Relaxed crystal structures

K3Na(TeO3)2 (P-3), relaxed in r2SCAN:
{"group": "P-3", "cell": {"a": 6.114, "c": 7.007}, "sites": [["K", "1a", 0, 0, 0], ["K", "2d", "1/3", "2/3", 0.3699], ["Na", "1b", 0, 0, 0.5], ["Te", "2d", "1/3", "2/3", 0.8397], ["O", "6g", 0.1239, 0.3616, 0.7186]]}

KNaIn2O4 (R-3m), relaxed in r2SCAN:
{"group": "R-3m", "cell": {"a": 3.275, "c": 34.633}, "sites": [["Na", "3a", 0, 0, 0], ["K", "3b", 0, 0, 0.5], ["In", "6c", 0, 0, 0.2553], ["O", "6c", 0, 0, 0.1112], ["O", "6c", 0, 0, 0.3781]]}

KNaSb2O6 (R-3), relaxed in r2SCAN:
{"group": "R-3", "cell": {"a": 5.354, "c": 34.251}, "sites": [["Na", "6c", 0, 0, 0.6799], ["K", "6c", 0, 0, 0.1795], ["Sb", "6c", 0, 0, 0.0753], ["Sb", "6c", 0, 0, 0.4128], ["O", "18f", 0.6586, 0.7134, 0.0447], ["O", "18f", 0.6735, 0.9414, 0.1105]]}

KNaSb2O6 (R-3), relaxed in r2SCAN:
{"group": "R-3", "cell": {"a": 13.352, "c": 16.495}, "sites": [["Na", "3a", 0, 0, 0], ["Na", "9e", 0.5, 0, 0], ["Na", "6c", 0, 0, 0.4135], ["K", "18f", 0.902, 0.8025, 0.2011], ["Sb", "18f", 0.9403, 0.2178, 0.4694], ["Sb", "18f", 0.7265, 0.1115, 0.3635], ["O", "18f", 0.2375, 0.1207, 0.3709], ["O", "18f", 0.4237, 0.2127, 0.4627], ["O", "18f", 0.1248, 0.9206, 0.4573], ["O", "18f", 0.6776, 0.6962, 0.233], ["O", "18f", 0.8712, 0.0804, 0.0399], ["O", "18f", 0.3194, 0.3083, 0.2681]]}

KNaZnIn2O5 (P3m1), relaxed in r2SCAN:
{"group": "P3m1", "cell": {"a": 3.263, "c": 14.213}, "sites": [["K", "1a", 0, 0, 0], ["O", "1b", "1/3", "2/3", 0.1353], ["In", "1c", "2/3", "1/3", 0.2165], ["O", "1a", 0, 0, 0.2936], ["Zn", "1a", 0, 0, 0.4313], ["O", "1b", "1/3", "2/3", 0.4819], ["Na", "1c", "2/3", "1/3", 0.5931], ["O", "1a", 0, 0, 0.7021], ["In", "1b", "1/3", "2/3", 0.7835], ["O", "1c", "2/3", "1/3", 0.8645]]}

K2Na2LiIn5O10 (R-3m), relaxed in r2SCAN:
{"group": "R-3m", "cell": {"a": 3.256, "c": 84.264}, "sites": [["Li", "3a", 0, 0, 0], ["K", "6c", 0, 0, 0.3991], ["Na", "6c", 0, 0, 0.8012], ["In", "6c", 0, 0, 0.6959], ["In", "6c", 0, 0, 0.1023], ["In", "3b", 0, 0, 0.5], ["O", "6c", 0, 0, 0.3487], ["O", "6c", 0, 0, 0.0429], ["O", "6c", 0, 0, 0.7553], ["O", "6c", 0, 0, 0.4494], ["O", "6c", 0, 0, 0.1529]]}

K2Na2ScIn3O8 (R-3m), relaxed in r2SCAN:
{"group": "R-3m", "cell": {"a": 6.504, "c": 34.679}, "sites": [["Na", "3a", 0, 0, 0], ["Na", "9e", 0.5, 0, 0], ["K", "3b", 0, 0, 0.5], ["K", "9d", 0.5, 0, 0.5], ["Sc", "6c", 0, 0, 0.2555], ["In", "18h", 0.5, 0.5, 0.2553], ["O", "6c", 0, 0, 0.111], ["O", "18h", 0.5039, 0.4961, 0.1109], ["O", "6c", 0, 0, 0.3783], ["O", "18h", 0.4964, 0.5036, 0.3784]]}

KNaScInO4 (R3m), relaxed in r2SCAN:
{"group": "R3m", "cell": {"a": 3.229, "c": 34.612}, "sites": [["Na", "3a", 0, 0, 0], ["K", "3a", 0, 0, 0.5015], ["In", "3a", 0, 0, 0.7454], ["Sc", "3a", 0, 0, 0.2561], ["O", "3a", 0, 0, 0.3782], ["O", "3a", 0, 0, 0.1123], ["O", "3a", 0, 0, 0.8915], ["O", "3a", 0, 0, 0.6207]]}

KNaScInO4 (P21/m), relaxed in r2SCAN:
{"group": "P2_1/m", "cell": {"a": 5.598, "b": 3.225, "c": 11.696, "beta": 98.96}, "sites": [["Na", "2e", 0.2498, 0.25, 0.0011], ["K", "2e", 0.75, 0.25, 0.4986], ["In", "2e", 0.4951, 0.75, 0.2343], ["Sc", "2e", 0.9949, 0.25, 0.2336], ["O", "2e", 0.1202, 0.75, 0.137], ["O", "2e", 0.6344, 0.25, 0.1351], ["O", "2e", 0.8703, 0.75, 0.3306], ["O", "2e", 0.3544, 0.25, 0.3327]]}

K3Na3Sc2In4O12 (C2/m), relaxed in r2SCAN:
{"group": "C2/m", "cell": {"a": 5.618, "b": 9.731, "c": 11.714, "beta": 99.19}, "sites": [["Na", "2a", 0, 0, 0], ["Na", "4g", 0, 0.3322, 0], ["K", "2d", 0, 0.5, 0.5], ["K", "4h", 0, 0.1677, 0.5], ["Sc", "4i", 0.7445, 0, 0.2335], ["In", "8j", 0.7447, 0.3334, 0.2342], ["O", "4i", 0.3857, 0, 0.1355], ["O", "8j", 0.3748, 0.3369, 0.1352], ["O", "4i", 0.1025, 0, 0.3325], ["O", "8j", 0.115, 0.3374, 0.3323]]}

K3Na3Sc2In4O12 (C2/m), relaxed in HSEsol:
{"group": "C2/m", "cell": {"a": 5.567, "b": 9.642, "c": 11.619, "beta": 99.19}, "sites": [["Na", "2a", 0, 0, 0], ["Na", "4g", 0, 0.3323, 0], ["K", "2d", 0, 0.5, 0.5], ["K", "4h", 0, 0.1678, 0.5], ["Sc", "4i", 0.7448, 0, 0.2343], ["In", "8j", 0.7451, 0.3334, 0.2351], ["O", "4i", 0.3858, 0, 0.1368], ["O", "8j", 0.3754, 0.3368, 0.1365], ["O", "4i", 0.103, 0, 0.3329], ["O", "8j", 0.115, 0.3372, 0.3328]]}

K3Na3Sc2In4O12 (P-3m1), relaxed in r2SCAN:
{"group": "P-3m1", "cell": {"a": 3.245, "c": 34.604}, "sites": [["Na", "1a", 0, 0, 0], ["Na", "2d", "1/3", "2/3", 0.1539], ["K", "2d", "2/3", "1/3", 0.3216], ["K", "1b", 0, 0, 0.5], ["Sc", "2d", "2/3", "1/3", 0.077], ["In", "2c", 0, 0, 0.2324], ["In", "2d", "1/3", "2/3", 0.4108], ["O", "2d", "1/3", "2/3", 0.0459], ["O", "2c", 0, 0, 0.108], ["O", "2d", "2/3", "1/3", 0.1988], ["O", "2d", "1/3", "2/3", 0.2659], ["O", "2c", 0, 0, 0.3773], ["O", "2d", "2/3", "1/3", 0.4443]]}

K3Na3Sc2In4O12 (C2/m), relaxed in r2SCAN:
{"group": "C2/m", "cell": {"a": 16.87, "b": 3.241, "c": 12.157, "beta": 108.13}, "sites": [["Na", "2a", 0, 0, 0], ["Na", "4i", 0.3343, 0, -0.0001], ["K", "2c", 0, 0, 0.5], ["K", "4i", 0.3346, 0, 0.5006], ["Sc", "4i", 0.4962, 0, 0.2334], ["In", "4i", 0.8308, 0, 0.234], ["In", "4i", 0.1621, 0, 0.2345], ["O", "4i", 0.5832, 0, 0.1356], ["O", "4i", 0.9226, 0, 0.1367], ["O", "4i", 0.252, 0, 0.1341], ["O", "4i", 0.4099, 0, 0.332], ["O", "4i", 0.7408, 0, 0.3343], ["O", "4i", 0.0697, 0, 0.3305]]}
